Relaxed surfaces of CaMn3O4 (Pm-3m)

Miller indices refer to the conventional cell with roughly a = 4.5 Å. A slab's termination, or an adsorbate's site, needn't be the most stable one. Unless it was free, the lattice is the bulk crystal's, which may come from another functional.

A (100) slab (6 Ca, 18 Mn and 24 O atoms), relaxed in r2SCAN+U with the first 16 atoms held:
48
Lattice="6.3942 0 0 0 6.4258 0 0 0 26.3511" pbc="T T F"
Mn 3.165 0 12.042
Ca 6.363 0 12.042
O 1.567 1.606 12.042
O 4.764 1.606 12.042
Ca 3.165 3.213 12.042
Mn 6.363 3.213 12.042
O 1.567 4.819 12.042
O 4.764 4.819 12.042
O 3.15 0 14.309
O 6.347 0 14.309
Mn 1.551 1.606 14.309
Mn 4.748 1.606 14.309
O 3.15 3.213 14.309
O 6.347 3.213 14.309
Mn 1.551 4.819 14.309
Mn 4.748 4.819 14.309
Ca 0.007 0 7.416
Ca 3.204 3.213 7.416
O 1.605 1.606 7.602
O 4.802 1.607 7.602
O 1.605 4.82 7.602
O 4.802 4.819 7.602
Mn 3.222 0 7.715
Mn 0.025 3.213 7.715
O 6.378 0 9.736
O 3.181 3.213 9.736
O 3.181 0 9.835
Mn 1.577 1.608 9.788
Mn 4.774 1.604 9.788
O 6.378 3.213 9.835
Mn 1.577 4.817 9.788
Mn 4.774 4.821 9.788
Mn 3.133 0 16.558
Ca 6.332 0 16.585
O 1.535 1.607 16.564
O 4.732 1.606 16.564
Ca 3.135 3.213 16.585
Mn 6.33 3.213 16.558
O 1.535 4.819 16.564
O 4.732 4.82 16.564
O 3.117 0 18.732
O 6.314 3.213 18.732
Mn 1.515 1.613 18.781
Mn 4.712 1.6 18.781
Mn 1.515 4.813 18.781
Mn 4.712 4.826 18.781
O 6.315 0 18.906
O 3.117 3.213 18.906
